Relaxed structures: amorphous SiO2/HfO2 with an oxide layer of 75% Y and 25% Sn

Each slab has the added oxide between SiO2 below and HfO2 above. Learned potentials melted, quenched and relaxed it. DFT then relaxed only its middle, for up to 12 steps.

A slab (Hf24O109Si24Sn2Y6), relaxed in r2SCAN:
165
Lattice="10.5 0 0 0 10.5 0 0 0 30" pbc="T T F"
O 7.506 3.908 5.461
O 10.264 2.8 5.739
O 5.923 6.235 5.651
Si 8.931 3.667 6.247
Si 6.281 4.722 6.222
O 4.933 3.802 6.294
O 3.517 6.931 6.28
O 5.306 8.948 6.293
O 1.143 0.468 6.369
O 2.437 2.69 6.375
Si 5.055 7.336 6.517
O 4.754 1.205 6.587
O 9.44 5.187 6.557
Si 0.943 2.064 6.654
O 1.452 8.335 6.775
Si 3.985 2.627 6.924
O 1.377 5.684 7.1
Si 2.263 7.018 7.283
Si 4.836 10.209 7.251
Si 1.723 9.815 7.354
O 8.547 2.899 7.63
O 6.855 5.044 7.712
O 3.308 9.922 7.679
Si 10.419 5.594 7.778
O 5.298 7.05 8.104
O 0.447 2.175 8.224
O 3.798 2.827 8.528
O 10.167 6.987 8.555
O 5.816 10.239 8.557
Si 6.586 6.3 8.696
Si 9.658 3 8.809
O 7.691 7.498 8.761
O 1.031 9.946 8.775
O 2.628 7.058 8.864
O 10.247 4.505 8.961
Si 9.039 7.385 9.655
O 9.087 2.273 10.119
Si 3.873 2.385 10.083
Si 5.185 10.043 10.056
O 6.29 5.782 10.166
O 4.267 8.721 10.155
Si 0.534 9.483 10.198
O 4.215 0.821 10.278
O 9.571 8.811 10.258
Si 3.003 7.742 10.355
O 2.342 2.52 10.675
O 8.783 6.245 10.78
O 1.671 8.583 10.833
O 4.902 3.289 10.902
O 0.43 0.462 11.023
O 6.41 9.994 11.084
Si 9.598 1.529 11.436
Si 7.356 5.654 11.397
O 7.336 4.038 11.719
O 3.261 6.901 11.749
Si 1.542 1.681 11.761
O 8.553 0.633 12.166
O 0.179 2.443 12.232
Si 5.936 3.26 12.177
Si 6.947 0.274 12.408
O 6.247 1.712 12.454
O 6.906 6.499 12.635
O 2.444 0.965 12.799
Si 3.007 7.463 13.31
O 3.315 9.069 13.284
O 5.333 3.954 13.453
O 6.847 9.9 13.703
O 1.484 7.207 13.803
Si 2.715 10.388 14.021
Y 5.932 5.793 14.314
O 4.041 6.829 14.429
O 1.228 10.047 14.626
O 3.733 0.599 14.983
O 0.267 2.827 15.264
O 7.432 7.118 15.348
Sn 0.671 8.117 15.41
Y 7.424 9.314 15.602
O 10.147 6.416 15.918
Sn 0.362 4.532 16.143
O 9.639 9.223 16.091
O 8.168 0.986 16.234
Y 0.033 0.923 16.26
O 2.21 8.173 16.648
Y 3.673 1.875 16.681
O 5.965 5.487 16.839
Y 4.12 7.216 16.79
O 2.179 4.356 16.898
O 5.659 8.906 16.931
Hf 7.954 6.207 16.976
O 5.867 2.242 17.087
O 9.043 4.462 17.062
O 1.957 0.807 17.183
Si 7.283 1.592 17.406
O 7.871 7.782 18.309
O 7.249 0.234 18.529
O 7.962 2.568 18.517
O 10.399 0.352 18.617
O 4.125 0.451 18.635
O 3.894 5.692 18.639
Y 2.046 9.576 18.57
O 0.425 2.978 18.691
O 3.84 3.129 18.664
O 0.251 8.25 18.736
O 3.879 8.293 18.72
Hf 5.51 4.375 18.802
O 0.38 5.496 18.834
O 7.456 5.25 18.896
Hf 5.503 9.492 18.866
Hf 2.095 4.242 19.005
Hf 9.148 9.309 19.067
Hf 9.281 4.11 19.165
Hf 0.438 1.557 20.233
O 5.796 2.774 20.168
Hf 7.438 1.542 20.343
Hf 3.924 1.663 20.253
Hf 7.446 6.769 20.304
Hf 0.438 6.922 20.289
Hf 3.844 6.939 20.301
O 5.817 7.993 20.255
O 2.161 2.759 20.467
O 2.133 7.972 20.5
O 2.121 0.274 20.602
O 5.579 5.442 20.629
O 9.075 7.985 20.614
O 9.021 0.116 20.715
O 5.688 0.234 20.719
O 9.181 2.697 20.655
O 2.226 5.464 20.69
O 9.161 5.445 20.755
O 0.398 1.338 22.392
O 3.897 1.339 22.39
O 7.397 1.343 22.39
O 0.399 6.588 22.378
O 3.896 6.587 22.374
O 7.393 6.591 22.374
O 0.4 4.058 22.573
O 3.897 4.058 22.575
O 7.398 4.062 22.577
O 0.396 9.312 22.581
O 3.896 9.312 22.582
O 7.398 9.316 22.585
Hf 2.149 5.174 22.856
Hf 5.646 5.173 22.856
Hf 9.15 5.174 22.854
Hf 2.147 10.426 22.873
Hf 5.647 10.426 22.872
Hf 9.148 10.428 22.875
Hf 0.399 2.592 23.972
Hf 3.897 2.589 23.973
Hf 7.398 2.592 23.972
Hf 0.396 7.835 23.965
Hf 3.896 7.833 23.963
Hf 7.396 7.834 23.963
O 2.15 1.292 24.349
O 5.648 1.292 24.348
O 9.148 1.294 24.349
O 2.15 6.538 24.333
O 5.645 6.537 24.331
O 9.145 6.539 24.327
O 2.147 3.736 24.391
O 5.646 3.735 24.389
O 9.15 3.737 24.387
O 2.145 8.98 24.395
O 5.645 8.978 24.393
O 9.147 8.98 24.396

A slab (Hf24O109Si24Sn2Y6), relaxed in r2SCAN:
165
Lattice="10.5 0 0 0 10.5 0 0 0 29" pbc="T T F"
O 0.204 5.249 5.129
O 2.096 7.242 5.262
O 9.776 2.42 5.383
O 7.091 1.838 5.529
O 10 7.893 5.484
O 7.37 8.236 5.467
O 4.869 7.239 5.598
O 8.949 10.359 5.593
Si 0.604 6.722 5.749
Si 8.625 1.405 6.015
Si 10.411 3.842 5.965
O 4.255 3.054 6.134
Si 3.409 7.758 6.107
Si 8.78 8.806 6.065
O 3.461 9.398 6.131
Si 6.324 7.329 6.319
Si 5.748 2.313 6.417
O 1.421 3.504 6.548
O 7.015 5.874 6.509
O 5.224 0.851 6.938
O 9.135 4.276 6.878
O 2.651 1.291 7.125
Si 2.862 2.906 7.055
Si 3.783 0.12 7.162
O 6.499 3.457 7.288
Si 7.624 4.631 7.333
O 0.657 6.54 7.366
O 3.221 7.095 7.585
O 8.755 1.414 7.658
O 8.639 8.682 7.714
O 6.136 8.044 7.783
Si 1.826 6.92 8.408
O 3.176 3.6 8.514
O 3.758 9.966 8.623
Si 7.291 8.768 8.673
O 7.843 4.937 8.896
O 7.026 10.352 8.921
Si 8.165 1.069 9.133
O 1.68 8.318 9.197
O 1.803 5.7 9.466
O 7.49 2.424 9.738
Si 2.894 4.56 9.749
Si 2.565 9.584 9.719
O 4.296 5.378 9.947
O 7.736 7.824 9.892
O 1.484 0.256 9.967
O 9.406 0.744 10.103
Si 7.765 3.95 10.205
Si 0.239 0.487 11.017
O 2.476 3.662 11.001
O 6.426 4.383 11.189
Si 5.255 5.55 11.203
O 3.226 9.249 11.162
O 8.92 4.209 11.271
O 5.861 7.005 11.431
Si 7.226 7.879 11.403
O 7.018 9.437 11.639
O 0.73 1.827 11.854
O 10.384 9.795 12.018
O 6.03 1.295 12.149
Si 1.809 2.94 12.305
O 4.462 5.128 12.541
O 8.227 7.336 12.538
Si 6.245 10.339 12.718
Si 3.364 9.131 12.775
Y 5.157 2.962 13.087
O 0.961 4.103 13.095
Y 8.626 5.294 13.068
O 4.9 9.537 13.123
O 3.051 2.537 13.244
O 3.069 7.618 13.28
O 2.384 10.132 13.62
Y 9.326 9.152 13.755
O 10.295 6.219 14.039
O 7.27 10.209 14.036
Hf 3.657 5.939 14.202
Si 0.704 4.953 14.431
O 0.074 0.295 14.75
O 5.825 2.111 14.895
Si 1.669 0.004 15.031
O 4.756 4.4 15.078
O 7.557 5.17 15.131
O 2.049 5.3 15.244
O 10.133 4.031 15.3
O 4.832 6.946 15.366
O 4.338 0.053 15.705
Sn 6.374 0.409 15.75
O 9.579 8.44 15.815
O 2 1.388 15.865
Y 3.978 2.38 16.128
O 1.81 9.215 16.085
Y 10.296 1.91 16.28
Hf 5.924 5.514 16.427
O 8.092 1.388 16.505
Sn 9.064 5.377 16.514
Y 3.995 8.632 16.592
O 6.377 9.141 16.707
O 0.2 6.29 17.177
O 7.656 6.483 17.349
Hf 0.259 8.355 17.262
O 5.586 1.285 17.538
O 3.506 4.075 17.598
O 6.038 3.915 17.743
O 0.863 3.413 17.763
O 8.784 3.856 17.832
O 5.322 7.044 17.846
O 0.23 0.252 17.863
O 2.625 7.173 18.017
Hf 7.314 2.324 18.139
Hf 1.895 5.254 18.121
Hf 7.151 8.299 18.258
O 9.158 8.593 18.592
O 3.606 9.693 18.636
O 7.384 10.408 18.905
Hf 1.973 0.378 19.097
Hf 5.205 0.29 19.312
O 3.557 1.721 19.293
Hf 4.58 3.751 19.348
Hf 10.188 3.479 19.368
O 8.807 1.923 19.451
Hf 4.259 6.962 19.517
Hf 9.423 10.467 19.474
O 0.619 5.204 19.758
O 3.187 5.264 19.751
O 5.783 8.723 19.825
O 0.798 1.819 19.949
O 6.048 2.152 19.886
O 5.677 5.466 19.919
O 0.871 9.37 19.852
O 4.688 0.182 21.531
O 9.939 0.183 21.53
O 4.688 3.683 21.532
O 9.938 3.682 21.527
O 4.688 7.181 21.529
O 9.937 7.188 21.529
O 1.967 0.187 21.724
O 7.217 0.18 21.729
O 1.966 3.685 21.726
O 7.215 3.679 21.726
O 1.966 7.188 21.721
O 7.216 7.184 21.727
Hf 0.852 1.936 22.012
Hf 6.101 1.929 22.015
Hf 0.852 5.437 22.009
Hf 6.102 5.431 22.014
Hf 0.849 8.937 22.01
Hf 6.101 8.932 22.015
Hf 3.435 0.183 23.116
Hf 8.689 0.181 23.117
Hf 3.438 3.684 23.117
Hf 8.689 3.681 23.113
Hf 3.436 7.185 23.112
Hf 8.688 7.184 23.115
O 2.29 1.936 23.541
O 4.732 1.932 23.489
O 7.542 1.932 23.543
O 9.983 1.935 23.485
O 2.292 5.437 23.536
O 4.734 5.436 23.488
O 7.544 5.431 23.538
O 9.984 5.436 23.483
O 2.285 8.936 23.54
O 4.726 8.932 23.483
O 7.537 8.933 23.548
O 9.98 8.937 23.485

A slab (Hf24O109Si24Sn2Y6), relaxed in r2SCAN:
165
Lattice="10.5 0 0 0 10.5 0 0 0 29" pbc="T T F"
O 7.592 0.254 5.206
O 5.003 0.852 5.197
O 8.409 8.034 5.212
O 10.147 10.115 5.432
O 2.281 0.068 5.483
O 4.732 4.597 5.646
O 7.334 5.437 5.584
Si 8.635 9.6 5.734
O 6.743 2.852 5.752
Si 6.46 1.243 5.867
O 3.147 2.494 5.95
O 2.041 4.934 5.92
Si 3.574 0.929 5.995
O 9.927 5.965 6.017
Si 8.407 6.592 6.042
Si 6.264 4.363 6.202
Si 3.355 4.049 6.335
Si 0.918 10.482 6.381
Si 0.693 5.272 6.788
O 0.814 1.424 7.103
O 8.428 9.501 7.343
O 3.861 0.274 7.471
O 6.341 0.931 7.459
O 0.218 3.897 7.452
O 7.872 6.981 7.534
O 0.94 9.397 7.585
O 5.873 8.886 7.65
O 6.105 4.55 7.833
O 3.555 4.084 7.96
O 1.153 6.205 8.015
Si 7.405 8.448 8.039
Si 5.293 10.36 8.111
Si 0.314 2.493 8.194
O 9.287 2.164 8.587
Si 4.897 4.13 8.874
Si 1.591 9.119 9.037
O 3.117 8.656 9.115
O 5.2 2.65 9.427
O 1.197 2.729 9.531
Si 0.613 6.317 9.544
O 7.841 8.403 9.588
O 4.982 10.277 9.695
O 9.518 6.182 9.847
O 7.162 0.846 9.924
O 0.814 7.91 9.872
Si 8.539 1.76 10.012
O 1.191 10.365 9.973
O 4.942 5.152 10.116
O 5.213 7.72 10.272
Si 4.211 8.975 10.305
O 1.462 5.243 10.41
Si 6.238 2.083 10.53
Si 8.416 7.201 10.509
O 7.631 3.002 10.667
Si 1.566 3.653 10.807
Si 5.567 6.348 11.038
O 9.458 0.981 11.089
O 7.221 6.285 11.066
O 3.025 3.187 11.329
Sn 10.367 9.77 11.304
O 9.148 8.11 11.687
O 3.64 9.258 11.755
O 5.346 1.904 11.883
O 0.564 3.427 12.04
Si 3.97 2.622 12.515
O 5.048 6.33 12.53
O 0.787 9.355 12.91
O 3.343 1.456 13.532
O 9.059 3.221 13.537
O 4.524 3.726 13.53
Si 0.015 3.934 13.475
O 0.084 5.551 13.637
Y 2.854 9.673 13.635
Y 9.42 7.464 13.913
Y 5.542 5.593 14.421
O 7.309 7.53 14.553
O 1.078 3.508 14.689
O 7.461 1.28 14.824
Si 8.119 2.8 14.821
O 6.792 3.752 14.899
Y 5.319 2.005 14.969
O 1.553 8.117 15.019
O 9.533 9.398 15.13
O 1.464 0.153 15.258
Y 1.538 5.847 15.577
Si 0.587 9.288 15.615
Y 7.139 9.346 15.593
O 4.849 10.334 15.559
O 3.93 6.496 15.661
Hf 1.878 2.024 15.804
O 10.043 6.845 15.936
O 3.582 3.098 15.976
O 9.12 3.138 16.012
O 5.731 8.495 17.308
O 0.508 9.219 17.278
O 5.545 1.776 17.41
O 0.564 1.929 17.353
O 0.282 5.006 17.528
O 5.457 5.045 17.518
O 2.951 1.3 17.56
O 2.845 5.183 17.611
O 3.137 8.623 17.608
O 8.332 8.678 17.591
Hf 4.405 10.282 17.571
O 8.221 5.101 17.729
Hf 4.268 6.831 17.653
O 8.411 1.41 17.81
Hf 9.444 6.696 17.774
Hf 4.283 3.435 17.876
Hf 9.505 3.362 17.91
Sn 9.501 10.301 18.157
O 0.489 7.027 19.046
Hf 6.826 1.622 19.136
Hf 6.849 8.523 19.138
Hf 1.801 8.682 19.131
O 5.748 10.331 19.113
Hf 1.678 1.622 19.161
Hf 1.566 5.141 19.157
Hf 6.8 5.1 19.159
O 5.672 6.849 19.273
O 0.484 3.34 19.443
O 5.707 3.338 19.413
O 3.008 3.332 19.503
O 0.485 10.435 19.455
O 8.205 3.315 19.573
O 2.973 6.882 19.556
O 8.206 6.894 19.582
O 3.025 10.339 19.612
O 8.187 10.235 19.691
O 1.832 1.597 21.256
O 7.081 1.601 21.267
O 1.829 5.101 21.261
O 7.077 5.103 21.273
O 1.828 8.592 21.256
O 7.075 8.596 21.269
O 4.361 1.597 21.458
O 9.608 1.598 21.462
O 4.359 5.097 21.454
O 9.605 5.098 21.461
O 4.357 8.594 21.463
O 9.604 8.594 21.465
Hf 3.245 3.346 21.739
Hf 3.242 6.845 21.742
Hf 3.247 10.345 21.74
Hf 8.493 3.347 21.754
Hf 8.489 6.846 21.756
Hf 8.496 10.346 21.751
Hf 0.586 1.595 22.845
Hf 0.58 5.095 22.847
Hf 0.584 8.592 22.846
Hf 5.83 1.595 22.851
Hf 5.825 5.096 22.855
Hf 5.829 8.594 22.855
O 1.879 3.342 23.214
O 7.125 3.343 23.229
O 1.879 6.848 23.221
O 7.125 6.85 23.234
O 1.879 10.343 23.21
O 7.126 10.348 23.222
O 4.682 3.348 23.271
O 9.938 3.349 23.276
O 4.682 6.842 23.274
O 9.936 6.843 23.278
O 4.684 10.347 23.274
O 9.939 10.346 23.274

A slab (Hf24O109Si24Sn2Y6), relaxed in r2SCAN:
165
Lattice="10.5 0 0 0 10.5 0 0 0 29" pbc="T T F"
O 1.678 7.81 5.043
O 2.26 10.498 5.276
O 1.025 2.388 5.486
O 1.518 5.007 5.541
O 9.948 6.637 5.508
O 4.038 8.484 5.695
O 7.526 5.428 5.814
Si 1.042 6.544 5.825
Si 2.509 8.99 5.801
O 3.497 2.172 6.141
Si 2.102 1.363 6.151
O 5.747 3.474 6.216
O 9.637 4.157 6.234
O 5.216 6.1 6.176
O 5.687 0.768 6.301
Si 0.705 3.779 6.261
Si 9.001 5.64 6.363
Si 6.244 4.941 6.662
Si 4.938 7.596 6.704
Si 4.978 2.168 6.755
O 6.199 8.6 6.976
O 1.365 6.654 7.424
O 2.074 9.091 7.354
Si 6.011 10.142 7.442
O 1.629 1.094 7.699
O 0.963 3.523 7.863
O 8.922 6.267 7.854
O 7.383 0.137 8.11
O 4.189 7.248 8.072
O 9.574 1.588 8.159
O 6.573 4.87 8.269
Si 1.471 7.997 8.349
O 4.911 2.234 8.399
Si 0.591 2.062 8.503
O 4.709 10.22 8.468
O 10.448 8.305 8.776
Si 8.236 1.189 8.978
Si 9.177 7.363 9.072
O 7.342 2.498 9.326
Si 4.903 0.938 9.483
O 7.887 8.325 9.473
Si 6.971 4.064 9.658
Si 3.845 7.366 9.669
O 2.28 7.8 9.701
O 0.826 1.948 10.075
O 8.642 0.268 10.275
O 6.131 0.193 10.417
O 3.652 1.246 10.39
O 8.357 4.51 10.372
O 3.891 5.918 10.423
O 9.71 6.609 10.416
Si 7.472 9.627 10.417
O 4.675 8.441 10.481
O 5.871 4.311 10.847
O 0.449 4.276 11.105
Si 9.604 5.186 11.149
Si 0.854 2.756 11.473
Si 4.838 5.396 11.628
Si 3.158 1.198 11.927
O 7.361 8.964 11.897
O 2.338 2.599 12.135
O 2.077 10.483 12.104
O 5.726 6.643 12.239
O 10.318 2.005 12.492
Y 5.013 8.947 12.469
O 9.326 5.35 12.729
O 4.473 0.831 12.773
O 4.208 4.756 12.973
Sn 0.391 0.003 13.11
Y 7.169 5.477 13.465
Si 7.877 9.085 13.503
O 8.975 10.275 13.472
O 0.78 8.541 13.605
O 7.17 3.267 13.851
O 8.318 7.633 14.031
O 6.502 9.718 14.12
O 3.631 8.513 14.156
Y 5.925 1.511 14.323
Y 9.43 2.808 14.528
Y 10.164 6.243 14.637
Si 2.063 8.22 14.554
O 0.63 0.956 14.802
O 1.933 6.645 14.886
O 0.66 4.224 14.982
Y 3.85 5.234 15.103
O 8.553 4.899 15.266
O 5.932 5.532 15.261
O 4.258 0.647 15.549
O 7.76 1.951 15.938
O 5.057 3.043 15.922
O 1.944 9.235 15.853
Hf 6.933 4.04 16.226
Sn 4.067 9.324 16.224
Hf 1.135 0.676 16.664
O 4.354 7.428 16.688
O 10.269 2.319 16.784
O 2.387 2.295 16.862
Hf 1.079 3.923 16.894
Hf 4.439 1.696 17.395
O 2.853 4.866 17.476
O 0.19 5.803 17.464
O 5.468 10.236 17.55
O 9.853 0.06 17.689
O 8.499 3.873 17.705
O 2.886 0.001 17.76
Hf 8.467 1.749 17.814
O 6.052 4.914 17.922
O 6.408 2.175 18.124
Hf 5.183 6.732 18.372
O 1.718 7.948 18.622
O 6.718 7.87 18.637
Si 0.551 6.845 18.678
O 0.902 3.477 19
O 9.691 7.681 18.984
O 4.259 2.934 19.168
Hf 2.83 4.236 19.399
Hf 9.49 4.318 19.442
Hf 6.006 9.561 19.373
Hf 9.691 9.563 19.435
Hf 6.403 3.719 19.503
O 4.347 8.241 19.478
Hf 2.752 9.477 19.501
O 7.9 10.483 19.685
O 8.31 2.678 19.769
O 4.365 5.531 19.923
O 0.817 5.797 19.933
O 0.922 10.459 19.941
O 4.373 0.245 19.986
O 7.817 5.298 19.991
O 2.641 4.272 21.59
O 6.144 4.273 21.591
O 9.644 4.274 21.593
O 2.643 9.523 21.579
O 6.14 9.525 21.58
O 9.643 9.528 21.578
O 2.642 1.549 21.774
O 6.143 1.549 21.777
O 9.643 1.554 21.775
O 2.643 6.796 21.785
O 6.144 6.797 21.783
O 9.643 6.8 21.773
Hf 0.892 0.434 22.061
Hf 4.391 0.433 22.059
Hf 7.893 0.436 22.06
Hf 0.892 5.682 22.074
Hf 4.393 5.683 22.075
Hf 7.893 5.682 22.075
Hf 2.643 3.015 23.169
Hf 6.143 3.015 23.172
Hf 9.643 3.015 23.173
Hf 2.643 8.271 23.166
Hf 6.144 8.272 23.166
Hf 9.643 8.27 23.16
O 0.894 4.308 23.546
O 4.391 4.308 23.544
O 7.892 4.308 23.548
O 0.891 9.561 23.532
O 4.391 9.562 23.533
O 7.889 9.561 23.529
O 0.892 1.866 23.592
O 4.391 1.866 23.59
O 7.892 1.866 23.594
O 0.888 7.121 23.596
O 4.393 7.121 23.598
O 7.896 7.122 23.595

A slab (Hf24O109Si24Sn2Y6), relaxed in r2SCAN:
165
Lattice="10.5 0 0 0 10.5 0 0 0 29" pbc="T T F"
O 5.72 2.302 5.124
O 0.426 2.668 5.059
O 3.056 2.138 5.181
O 8.345 2.953 5.211
O 6.562 4.777 5.689
Si 6.883 3.196 5.819
Si 9.728 3.36 5.919
Si 4.426 1.811 5.972
Si 1.737 2.535 6.014
O 10.031 4.957 6.044
O 4.343 6.039 6.014
O 3.531 8.483 6.092
O 1.696 6.511 6.192
O 4.562 0.267 6.348
Si 3.181 6.99 6.594
Si 5.746 5.693 6.738
O 1.871 3.975 6.783
Si 0.891 5.282 6.884
O 1.403 1.349 7.091
O 6.633 6.939 7.226
Si 4.098 9.515 7.215
O 4.299 2.592 7.395
O 6.863 2.815 7.414
O 9.836 2.84 7.473
O 9.449 0.381 7.948
Si 0.095 1.511 8.046
O 5.412 4.876 8.1
O 5.341 8.984 8.104
Si 5.512 3.273 8.214
O 3.284 7.019 8.228
O 7.892 8.933 8.276
O 0.522 5.616 8.423
Si 6.588 8.017 8.43
O 2.936 9.624 8.366
Si 8.299 10.312 8.931
O 6.949 0.699 9.026
Si 2.853 8.231 9.271
O 0.603 1.711 9.59
O 5.595 2.798 9.751
Si 0.395 6.403 9.821
O 6.436 7.248 9.812
O 1.465 7.629 9.874
Si 6.294 1.448 10.302
O 9.508 7.069 10.445
O 3.738 8.713 10.543
O 8.792 10.133 10.47
O 0.208 5.108 10.853
O 5.146 0.525 10.978
O 2.45 0.482 11.085
Si 1.171 1.48 11.1
Si 6.455 6.344 11.145
O 7.74 5.307 11.157
O 7.575 1.78 11.281
O 5.014 5.619 11.323
Si 3.829 10.139 11.349
Si 9.295 5.743 11.449
Si 8.738 0.685 11.707
O 10.371 0.914 11.966
O 1.532 2.793 11.956
O 6.744 7.44 12.323
Si 4.267 5.549 12.81
O 4.026 9.691 12.895
O 9.521 5.656 13.049
O 3.602 7.026 12.953
O 2.993 4.55 13.061
O 8.358 0.254 13.184
Si 2.083 3.265 13.419
O 1.619 8.883 13.378
Si 3.142 8.454 13.542
O 8.991 8.241 13.577
Si 7.381 7.987 13.68
O 5.472 5.138 13.752
O 2.908 2.006 14.016
Y 10.333 9.902 14.144
O 6.513 9.117 14.394
O 0.902 3.543 14.574
Hf 9.55 6.593 14.752
O 7.48 6.833 14.899
Y 7.151 0.809 14.999
O 3.571 8.309 15.146
O 5.513 2.44 15.218
O 8.374 2.755 15.311
Y 6.57 4.376 15.339
O 0.425 7.816 15.465
Sn 3.85 1.344 15.593
O 8.992 10.454 15.795
O 2.049 0.079 15.892
Hf 10.071 3.273 16.055
O 9.163 5.169 16.142
Y 5.682 8.068 16.144
O 5.209 10.481 16.154
O 5.26 5.871 16.392
Sn 2.005 8.579 16.407
O 10.497 1.823 17.53
O 3.679 1.766 17.639
O 2.793 7.184 17.609
Y 8.858 0.218 17.933
O 6.991 1.447 17.892
O 0.169 4.249 17.938
O 7.068 4.197 17.95
O 0.395 9.316 17.851
O 6.793 9.307 17.853
O 7.162 6.767 17.977
O 3.579 9.549 18.006
O 0.018 6.729 18.097
Y 1.8 0.497 18.163
O 3.514 4.562 18.187
Hf 5.33 0.306 18.267
Hf 5.428 5.474 18.288
Hf 8.813 5.619 18.346
Hf 1.729 5.643 18.478
O 5.12 7.098 19.43
Hf 7.08 2.801 19.489
Hf 0.028 2.929 19.544
Hf 3.579 3.023 19.534
Hf 7.059 8.174 19.529
Hf 0.04 8.193 19.564
Hf 3.427 8.274 19.571
O 5.231 1.791 19.71
O 8.871 1.802 19.656
O 1.823 1.952 19.701
O 8.781 7.012 19.847
O 8.836 4.323 19.934
O 1.807 7.021 19.944
O 8.802 9.494 19.856
O 5.363 4.266 20.01
O 1.788 9.588 20.023
O 5.316 9.576 19.994
O 1.735 4.376 20.055
O 0.048 3.175 21.664
O 3.55 3.175 21.661
O 7.057 3.173 21.664
O 0.047 8.427 21.653
O 3.549 8.427 21.654
O 7.053 8.422 21.656
O 0.047 0.453 21.848
O 3.551 0.453 21.85
O 7.05 0.45 21.845
O 0.045 5.7 21.856
O 3.547 5.7 21.857
O 7.05 5.699 21.856
Hf 1.795 4.586 22.147
Hf 5.298 4.588 22.148
Hf 1.797 9.839 22.134
Hf 5.299 9.836 22.137
Hf 8.799 9.833 22.134
Hf 8.798 4.582 22.151
Hf 0.047 1.918 23.243
Hf 3.55 1.922 23.243
Hf 7.051 1.915 23.243
Hf 0.046 7.174 23.24
Hf 3.546 7.175 23.24
Hf 7.049 7.172 23.242
O 1.8 3.213 23.618
O 5.297 3.214 23.617
O 8.799 3.21 23.626
O 1.795 8.466 23.606
O 5.294 8.468 23.612
O 8.798 8.465 23.612
O 1.798 0.772 23.663
O 5.303 0.771 23.666
O 8.797 0.767 23.664
O 1.795 6.025 23.671
O 5.298 6.027 23.67
O 8.796 6.023 23.673

A slab (Hf24O109Si24Sn2Y6), relaxed in r2SCAN:
165
Lattice="10.5 0 0 0 10.5 0 0 0 29" pbc="T T F"
O 8.34 2.939 5.072
O 9.342 5.638 5.311
O 2.795 9.296 5.502
O 0.24 7.899 5.636
O 4.373 0.968 5.66
O 0.444 3.66 5.67
Si 9.357 4.074 5.758
O 2.63 5.498 5.777
O 7.881 7.636 6.033
O 5.598 9.187 6.082
O 5.832 3.13 6.201
Si 9.432 7.019 6.179
Si 4.148 9.952 6.208
O 2.979 3.093 6.277
Si 1.805 4.212 6.402
O 5.072 6.774 6.37
Si 1.552 8.604 6.375
Si 4.413 2.364 6.509
Si 7.42 2.819 6.48
Si 6.339 7.835 6.647
Si 3.541 6.37 6.825
O 8.438 3.956 7.156
O 2.469 7.542 7.24
O 0.802 9.751 7.239
O 7.462 1.465 7.414
O 9.897 6.681 7.719
O 3.784 10.035 7.8
O 1.189 4.68 7.859
O 4.423 2.023 8.097
O 3.766 5.393 8.1
O 6.7 7.83 8.224
Si 0.62 0.262 8.478
O 9.77 1.144 8.464
O 1.883 1.278 8.478
Si 3.447 0.871 8.662
Si 0.252 5.694 8.72
Si 8.202 1.289 8.868
O 7.675 10.259 9.251
O 6.015 4.292 9.398
Si 4.469 4.864 9.439
Si 7.443 8.667 9.525
O 9.699 4.831 9.589
O 0.838 6.888 9.687
O 0.56 9.694 9.711
O 3.49 3.669 9.948
O 7.649 2.259 9.965
O 8.936 8.117 10.002
O 3.713 1.053 10.289
Si 0.074 8.232 10.299
O 4.499 6.006 10.549
Si 6.764 3.449 10.586
O 6.368 8.471 10.735
Si 3.908 2.509 10.989
Si 9.517 4.678 11.189
O 7.937 4.176 11.435
O 5.471 2.847 11.476
O 0.375 3.726 11.535
O 0.657 8.296 11.807
O 9.661 5.942 12.118
Si 3.962 6.25 12.054
O 4.097 7.875 12.143
Si 5.493 8.771 12.087
O 2.485 5.495 12.153
O 2.931 2.898 12.301
Si 1.692 4.083 12.416
O 5.308 10.36 12.367
O 4.898 5.55 13.185
Si 0.876 8.811 13.324
O 6.312 8.39 13.452
O 1.99 9.896 13.635
O 9.905 9.406 13.704
O 1.152 4.121 13.951
Hf 6.13 0.041 14.213
Y 4.491 3.557 14.226
Y 9.894 5.929 14.215
O 1.129 7.444 14.303
O 6.122 2.074 14.464
Y 6.575 6.507 14.64
O 8.114 4.844 14.67
O 8.564 7.55 14.973
Si 9.074 9.098 15.064
O 7.846 10.155 15.135
O 2.953 2.417 15.391
Y 2.613 0.165 15.488
O 4.74 10.129 15.451
O 5.681 4.592 15.677
Y 7.527 3.207 15.792
Hf 1.444 3.6 15.921
O 2.99 5.235 15.884
O 10.354 2.302 16.055
Sn 2.002 6.971 16.13
O 0.333 5.385 16.252
O 10.14 9.232 16.291
O 2.711 8.755 16.462
O 5.765 7.1 16.582
Hf 4.945 5.388 17.394
Y 4.792 8.951 17.449
O 6.315 3.22 17.716
O 3.436 0.461 17.843
O 8.82 3.811 17.804
O 6.021 0.368 17.875
O 3.554 6.832 17.918
O 0.908 7.243 17.851
O 8.732 0.267 18.011
Sn 9.946 1.97 18.013
O 3.772 3.71 18.038
O 0.987 3.433 18.134
O 8.903 7.196 18.081
Hf 10.121 5.523 18.234
Hf 10.091 9.061 18.282
O 0.725 0.503 18.438
Hf 4.866 1.916 18.391
O 6.339 5.529 18.987
O 6.345 8.737 19.203
Hf 7.309 0.103 19.406
Hf 7.439 3.678 19.411
Hf 2.364 0.031 19.495
Hf 2.439 3.906 19.53
Hf 2.331 7.2 19.479
Hf 7.484 7.164 19.49
O 1.063 5.498 19.64
O 1.09 8.888 19.67
O 8.893 2.119 19.839
O 6.219 1.947 19.908
O 8.777 5.361 19.94
O 3.601 8.928 19.863
O 8.78 8.989 19.949
O 3.327 1.957 19.955
O 3.57 5.478 20.052
O 2.382 0.207 21.608
O 7.633 0.206 21.598
O 2.382 3.705 21.607
O 7.633 3.705 21.597
O 2.383 7.204 21.608
O 7.634 7.204 21.597
O 4.907 0.2 21.802
O 10.159 0.2 21.799
O 4.907 3.7 21.802
O 10.16 3.702 21.797
O 4.908 7.2 21.8
O 10.161 7.202 21.795
Hf 3.794 1.951 22.094
Hf 9.047 1.951 22.082
Hf 3.794 5.45 22.094
Hf 9.046 5.451 22.082
Hf 3.796 8.95 22.093
Hf 9.047 8.95 22.082
Hf 1.13 0.2 23.19
Hf 6.384 0.199 23.184
Hf 1.129 3.7 23.19
Hf 6.384 3.7 23.184
Hf 1.129 7.2 23.189
Hf 6.383 7.199 23.183
O 5.237 1.95 23.615
O 2.424 1.954 23.567
O 7.677 1.953 23.554
O 10.483 1.951 23.61
O 2.424 5.451 23.565
O 5.236 5.45 23.615
O 7.676 5.452 23.552
O 10.482 5.452 23.611
O 5.236 8.949 23.615
O 10.482 8.949 23.612
O 2.424 8.953 23.564
O 7.676 8.952 23.552
